Relaxed structures from a DFT study of CH3N(C)CH2CHNC adsorbed on Al/Co-terminated CoAl(110)

They can include metastable forms and reference structures, such as a clean host or a free molecule. Learned potentials proposed many of the starting structures, and made any amorphous part.

A slab (Al32C5Co32H6N2), relaxed in rev-vdW-DF2 with the first 32 atoms held:
77
Lattice="9.8332 0 0 -3.2777 9.2708 0 0 0 25" pbc="T T F"
Al 0 0 6
Co 2.458 0 6
Al 4.917 0 6
Co 7.375 0 6
Co -0.819 2.318 6
Al 1.639 2.318 6
Co 4.097 2.318 6
Al 6.555 2.318 6
Al -1.639 4.635 6
Co 0.819 4.635 6
Al 3.278 4.635 6
Co 5.736 4.635 6
Co -2.458 6.953 6
Al 0 6.953 6
Co 2.458 6.953 6
Al 4.917 6.953 6
Co 0.819 1.159 8.007
Al 3.278 1.159 8.007
Co 5.736 1.159 8.007
Al 8.194 1.159 8.007
Al 0 3.477 8.007
Co 2.458 3.477 8.007
Al 4.917 3.477 8.007
Co 7.375 3.477 8.007
Co -0.819 5.794 8.007
Al 1.639 5.794 8.007
Co 4.097 5.794 8.007
Al 6.555 5.794 8.007
Al -1.639 8.112 8.007
Co 0.819 8.112 8.007
Al 3.278 8.112 8.007
Co 5.736 8.112 8.007
Al -0.001 0.005 10.033
Co 7.374 0.011 10.027
Al 1.62 2.326 9.991
Co 4.097 2.324 9.984
Al 6.556 2.314 10.031
Co 9.014 2.308 10.027
Co 0.824 4.636 10.014
Al 3.277 4.642 10.015
Co 5.733 4.628 9.998
Al 8.185 4.639 10.025
Al 0 6.944 10.011
Co -2.454 6.962 9.999
Co 2.454 6.952 10.012
Al 4.926 6.951 10.023
Co -0.82 9.262 9.989
Al 1.659 9.262 9.99
Al 3.272 1.163 11.94
Co -0.815 5.827 11.948
Co 4.103 5.766 11.947
Co 2.39 3.415 12.001
Co 7.345 3.464 11.959
Co 5.763 8.12 11.959
Co 0.899 8.169 12.005
Co 5.661 1.052 12.053
Co 0.885 1.267 12.056
Al -0.079 3.537 12.135
Al 4.899 3.45 12.105
Al 6.56 5.793 12.129
Al -1.62 8.139 12.111
Al 3.354 8.053 12.139
Al 8.191 1.158 12.182
Al 1.644 5.792 12.15
C 4.646 0.125 13.324
C 1.84 2.237 13.357
N 4.258 0.254 14.603
N 2.013 2.291 14.632
H 4.844 2.248 14.702
H 0.545 7.489 14.849
H -0.83 8.579 15.181
C 4.263 1.541 15.323
C 0.261 8.45 15.293
C 2.866 2.072 15.571
H 4.78 1.419 16.289
H 0.516 8.473 16.363
H 2.58 2.333 16.595

A slab (Al32C5Co32H6N2), relaxed in rev-vdW-DF2 with the first 32 atoms held:
77
Lattice="9.8332 0 0 -3.2777 9.2708 0 0 0 25" pbc="T T F"
Al 0 0 6
Co 2.458 0 6
Al 4.917 0 6
Co 7.375 0 6
Co -0.819 2.318 6
Al 1.639 2.318 6
Co 4.097 2.318 6
Al 6.555 2.318 6
Al -1.639 4.635 6
Co 0.819 4.635 6
Al 3.278 4.635 6
Co 5.736 4.635 6
Co -2.458 6.953 6
Al 0 6.953 6
Co 2.458 6.953 6
Al 4.917 6.953 6
Co 0.819 1.159 8.007
Al 3.278 1.159 8.007
Co 5.736 1.159 8.007
Al 8.194 1.159 8.007
Al 0 3.477 8.007
Co 2.458 3.477 8.007
Al 4.917 3.477 8.007
Co 7.375 3.477 8.007
Co -0.819 5.794 8.007
Al 1.639 5.794 8.007
Co 4.097 5.794 8.007
Al 6.555 5.794 8.007
Al -1.639 8.112 8.007
Co 0.819 8.112 8.007
Al 3.278 8.112 8.007
Co 5.736 8.112 8.007
Co 2.436 0.005 10.006
Al 4.904 0.006 10.008
Co -0.806 2.297 10.01
Al 1.64 2.318 10.034
Co 4.083 2.328 10.006
Al 6.542 2.328 10.007
Al -1.624 4.625 10.005
Co 0.832 4.625 10.009
Al 3.276 4.638 10.034
Co 5.723 4.657 10.001
Al 0.012 6.946 10.008
Co 2.476 6.949 10.006
Al 4.918 6.964 9.997
Co 7.364 6.961 10.014
Co 4.112 9.265 10.027
Al 6.551 9.261 9.995
Co 5.694 1.179 11.933
Co 7.376 3.48 11.918
Co -0.783 5.772 11.937
Co 0.812 8.113 11.927
Co 0.736 1.023 12.018
Co 2.459 3.482 11.969
Co 4.181 5.936 12.026
Al 3.249 1.143 12.135
Al 8.089 1.22 12.113
Al -0.008 3.443 12.143
Al 4.924 3.51 12.123
Al 6.654 5.739 12.077
Al 1.667 5.814 12.136
Al -1.57 8.046 12.111
Co 5.718 8.095 12.146
Al 3.193 8.175 12.127
C 9.685 0.158 13.363
C 5.088 6.801 13.378
N 9.357 0.284 14.617
N 5.283 6.632 14.685
H -2.517 7.197 14.832
H 3.611 5.391 14.872
C 6.395 7.306 15.429
C 4.451 5.732 15.487
C 6.033 8.744 15.622
H 5.044 4.86 15.809
H 4.075 6.263 16.376
H 6.525 6.778 16.381
H 5.565 9.086 16.549

A slab (Al32C5Co32H6N2), relaxed in rev-vdW-DF2 with the first 32 atoms held:
77
Lattice="9.8332 0 0 -3.2777 9.2708 0 0 0 25" pbc="T T F"
Al 0 0 6
Co 2.458 0 6
Al 4.917 0 6
Co 7.375 0 6
Co -0.819 2.318 6
Al 1.639 2.318 6
Co 4.097 2.318 6
Al 6.555 2.318 6
Al -1.639 4.635 6
Co 0.819 4.635 6
Al 3.278 4.635 6
Co 5.736 4.635 6
Co -2.458 6.953 6
Al 0 6.953 6
Co 2.458 6.953 6
Al 4.917 6.953 6
Co 0.819 1.159 8.007
Al 3.278 1.159 8.007
Co 5.736 1.159 8.007
Al 8.194 1.159 8.007
Al 0 3.477 8.007
Co 2.458 3.477 8.007
Al 4.917 3.477 8.007
Co 7.375 3.477 8.007
Co -0.819 5.794 8.007
Al 1.639 5.794 8.007
Co 4.097 5.794 8.007
Al 6.555 5.794 8.007
Al -1.639 8.112 8.007
Co 0.819 8.112 8.007
Al 3.278 8.112 8.007
Co 5.736 8.112 8.007
Al 4.932 0.009 10.027
Co 7.383 0 9.999
Al 9.83 -0.001 10.027
Co -0.814 2.305 9.983
Al 1.647 2.304 9.982
Co 4.089 2.328 10.009
Al 6.551 2.317 9.993
Co 0.811 4.641 10.002
Al 3.292 4.638 10.013
Co 5.734 4.636 9.997
Al 8.175 4.644 10.041
Co -2.435 6.947 10.043
Al -0.012 6.939 10.022
Co 2.437 6.972 10.012
Al 4.916 6.956 10.007
Co -0.806 9.259 10.025
Co 5.786 1.206 11.94
Co 7.302 3.422 11.938
Co 4.118 5.814 11.941
Co 0.922 1.27 12.042
Co 2.374 3.379 11.999
Al -0.112 3.485 11.955
Al 1.743 5.737 12.018
Co 5.727 8.085 11.953
Al 3.374 1.12 12.101
Al 8.234 1.137 12.134
Al 6.525 5.771 12.111
Co 0.78 8.021 12.059
Al 3.289 8.13 12.13
Al -1.709 8.2 12.082
Al 4.863 3.485 12.173
Co -0.811 5.699 12.243
C 1.332 2.576 13.306
C 0.138 7.15 13.423
C -0.545 5.023 14.179
N -0.596 6.451 14.209
N 0.848 2.968 14.505
H 1.636 4.909 14.466
H -1.454 4.594 14.62
C 0.721 4.401 14.811
H 0.349 1.025 15.09
H 8.812 2.167 15.135
C 0.06 2.053 15.335
H 0.653 4.518 15.906
H 0.256 2.262 16.397

A slab (Al32C5Co32H6N2), relaxed in rev-vdW-DF2 with the first 32 atoms held:
77
Lattice="9.8332 0 0 -3.2777 9.2708 0 0 0 25" pbc="T T F"
Al 0 0 6
Co 2.458 0 6
Al 4.917 0 6
Co 7.375 0 6
Co -0.819 2.318 6
Al 1.639 2.318 6
Co 4.097 2.318 6
Al 6.555 2.318 6
Al -1.639 4.635 6
Co 0.819 4.635 6
Al 3.278 4.635 6
Co 5.736 4.635 6
Co -2.458 6.953 6
Al 0 6.953 6
Co 2.458 6.953 6
Al 4.917 6.953 6
Co 0.819 1.159 8.007
Al 3.278 1.159 8.007
Co 5.736 1.159 8.007
Al 8.194 1.159 8.007
Al 0 3.477 8.007
Co 2.458 3.477 8.007
Al 4.917 3.477 8.007
Co 7.375 3.477 8.007
Co -0.819 5.794 8.007
Al 1.639 5.794 8.007
Co 4.097 5.794 8.007
Al 6.555 5.794 8.007
Al -1.639 8.112 8.007
Co 0.819 8.112 8.007
Al 3.278 8.112 8.007
Co 5.736 8.112 8.007
Co 2.467 0.016 10.023
Al 1.633 2.318 10.028
Co 4.079 2.298 10.024
Al 6.572 2.308 9.969
Co 9.003 2.323 10.005
Al -1.634 4.639 10.014
Co 0.818 4.63 10.01
Al 3.261 4.644 9.993
Co 5.743 4.655 9.974
Co 7.37 6.948 10.002
Al -0.01 6.961 10.016
Co 2.475 6.951 10.03
Al 4.91 6.955 10.041
Al -3.275 9.262 10.016
Al 1.636 9.266 10.018
Co 4.085 9.268 10.013
Co 0.828 1.149 11.927
Al 4.941 3.51 11.867
Co 0.811 8.146 11.94
Co 5.81 1.252 11.985
Co 7.322 3.375 12.007
Co 2.332 3.578 11.995
Co -0.855 5.792 11.951
Co 5.742 8.096 11.956
Al 8.261 1.102 12.142
Al -0.071 3.468 12.131
Co 4.007 5.702 12.091
Al 6.549 5.782 12.107
Al 1.544 5.88 12.114
Al -1.638 8.116 12.149
Al 3.276 8.14 12.162
Al 3.328 1.165 12.352
C 6.284 2.485 13.287
C 3.588 4.468 13.352
N 3.111 3.41 13.862
C 3.47 2.101 14.302
N 5.905 2.697 14.551
H 2.624 1.644 14.838
H 7.426 4.095 14.86
C 4.741 2.003 15.14
H 4.973 0.93 15.262
C 6.545 3.714 15.39
H 5.847 4.545 15.583
H 4.596 2.441 16.142
H 6.849 3.269 16.35

A slab (Al32C5Co32H6N2), relaxed in rev-vdW-DF2 with the first 32 atoms held:
77
Lattice="9.8332 0 0 -3.2777 9.2708 0 0 0 25" pbc="T T F"
Al 0 0 6
Co 2.458 0 6
Al 4.917 0 6
Co 7.375 0 6
Co -0.819 2.318 6
Al 1.639 2.318 6
Co 4.097 2.318 6
Al 6.555 2.318 6
Al -1.639 4.635 6
Co 0.819 4.635 6
Al 3.278 4.635 6
Co 5.736 4.635 6
Co -2.458 6.953 6
Al 0 6.953 6
Co 2.458 6.953 6
Al 4.917 6.953 6
Co 0.819 1.159 8.007
Al 3.278 1.159 8.007
Co 5.736 1.159 8.007
Al 8.194 1.159 8.007
Al 0 3.477 8.007
Co 2.458 3.477 8.007
Al 4.917 3.477 8.007
Co 7.375 3.477 8.007
Co -0.819 5.794 8.007
Al 1.639 5.794 8.007
Co 4.097 5.794 8.007
Al 6.555 5.794 8.007
Al -1.639 8.112 8.007
Co 0.819 8.112 8.007
Al 3.278 8.112 8.007
Co 5.736 8.112 8.007
Co 7.375 0 10
Al 9.809 0.005 10.01
Co -0.812 2.324 10.015
Al 1.639 2.328 9.997
Co 4.095 2.324 9.997
Al 6.563 2.324 10.003
Co 0.82 4.634 10.043
Co 5.736 4.636 10.006
Co -2.454 6.95 9.997
Al 0 6.941 9.996
Co 2.447 6.948 10.018
Al 4.909 6.947 10
Co -0.821 9.269 9.98
Al 1.665 9.268 10.005
Al 3.281 4.626 10.057
Al 8.19 4.643 10.052
Co 5.785 1.194 11.934
Co 5.682 8.074 11.932
Al 3.394 1.07 11.99
Co 0.86 1.256 11.977
Co 7.334 3.448 11.963
Co 4.141 5.827 11.961
Co 0.771 8.017 11.984
Al -1.759 8.2 12.016
Co 2.366 3.301 12.1
Al 4.878 3.486 12.149
Al 6.598 5.789 12.139
Co -0.723 5.964 12.095
Al 8.229 1.148 12.151
Al -0.095 3.56 12.152
Al 1.736 5.71 12.155
Al 3.239 8.121 12.151
C 1.857 1.994 13.385
C -0.216 7.279 13.351
H 0.851 9.243 14.52
N 1.927 1.578 14.588
N -0.497 7.656 14.61
H -1.633 5.94 14.965
C 0.066 8.902 15.212
C 2.335 0.735 15.474
C -1.371 6.87 15.483
H -2.29 7.434 15.712
H 0.532 8.62 16.171
H -0.848 6.637 16.424
H 1.908 0.819 16.479
